Relaxed point defects in AlPd5Ni4Ti2 (P4/mmm)

Each is one defect in a periodic cell, named by the atoms that it adds and removes. Nearby atoms may have rearranged, and its site needn't be the most stable one. Unless it was free, the lattice is the bulk crystal's, which may come from another functional.

One Ti vacancy (Al8Ni32Pd40Ti15), relaxed in LDA:
95
Lattice="7.4353 7.4353 0 -7.4353 7.4353 0 0 0 10.9438" pbc="T T T"
Al 0 0 0.02
Al 0 3.702 0.029
Pd -1.86 5.575 0.003
Pd 1.86 5.575 0.003
Al -3.733 7.435 0.029
Al 3.733 7.435 0.029
Pd -1.86 9.295 0.003
Pd 1.86 9.295 0.003
Al 0 11.169 0.029
Ni 0 1.882 1.75
Ni -5.553 7.435 1.75
Ni 5.553 7.435 1.75
Ni 0 12.989 1.75
Ni -1.866 3.713 1.765
Ni 1.866 3.713 1.765
Ni -3.723 5.569 1.765
Ni 0 5.583 1.758
Ni 3.723 5.569 1.765
Ni -1.853 7.435 1.758
Ni 1.853 7.435 1.758
Ni -3.723 9.302 1.765
Ni 0 9.288 1.758
Ni 3.723 9.302 1.765
Ni -1.866 11.158 1.765
Ni 1.866 11.158 1.765
Ti 0 3.695 3.448
Ti -3.74 7.435 3.448
Ti 3.74 7.435 3.448
Ti 0 11.176 3.448
Pd -1.824 1.824 3.488
Pd 1.824 1.824 3.488
Ti -3.718 3.718 3.452
Ti 3.718 3.718 3.452
Pd -5.611 5.611 3.488
Pd -1.857 5.579 3.488
Pd 1.857 5.579 3.488
Pd 5.611 5.611 3.488
Ti 0 7.435 3.451
Pd -1.857 9.292 3.488
Pd 1.857 9.292 3.488
Pd 0 1.853 5.487
Pd -1.859 3.715 5.465
Pd 1.859 3.715 5.465
Pd -3.72 5.576 5.465
Pd 0 5.576 5.47
Pd 3.72 5.576 5.465
Pd -5.582 7.435 5.487
Pd -1.859 7.435 5.47
Pd 1.859 7.435 5.47
Pd 5.582 7.435 5.487
Pd -3.72 9.294 5.465
Pd 0 9.294 5.47
Pd 3.72 9.294 5.465
Pd -1.859 11.155 5.465
Pd 1.859 11.155 5.465
Pd 0 13.017 5.487
Ti 0 0 7.479
Pd -1.865 1.865 7.46
Pd 1.865 1.865 7.46
Ti -3.718 3.718 7.499
Ti 0 3.697 7.456
Ti 3.718 3.718 7.499
Pd -5.571 5.571 7.46
Pd -1.858 5.577 7.451
Pd 1.858 5.577 7.451
Pd 5.571 5.571 7.46
Ti -3.738 7.435 7.456
Ti 0 7.435 7.504
Ti 3.738 7.435 7.456
Pd -1.858 9.294 7.451
Pd 1.858 9.294 7.451
Ti 0 11.173 7.456
Ni 0 1.862 9.183
Ni -1.851 3.722 9.185
Ni 1.851 3.722 9.185
Ni -3.714 5.584 9.185
Ni 0 5.569 9.186
Ni 3.714 5.584 9.185
Ni -5.574 7.435 9.183
Ni -1.866 7.435 9.186
Ni 1.866 7.435 9.186
Ni 5.574 7.435 9.183
Ni -3.714 9.286 9.185
Ni 0 9.301 9.186
Ni 3.714 9.286 9.185
Ni -1.851 11.149 9.185
Ni 1.851 11.149 9.185
Ni 0 13.009 9.183
Pd -1.857 1.857 10.942
Pd 1.857 1.857 10.942
Al -3.718 3.718 10.941
Al 3.718 3.718 10.941
Pd -5.578 5.578 10.942
Pd 5.578 5.578 10.942
Al 0 7.435 10.936
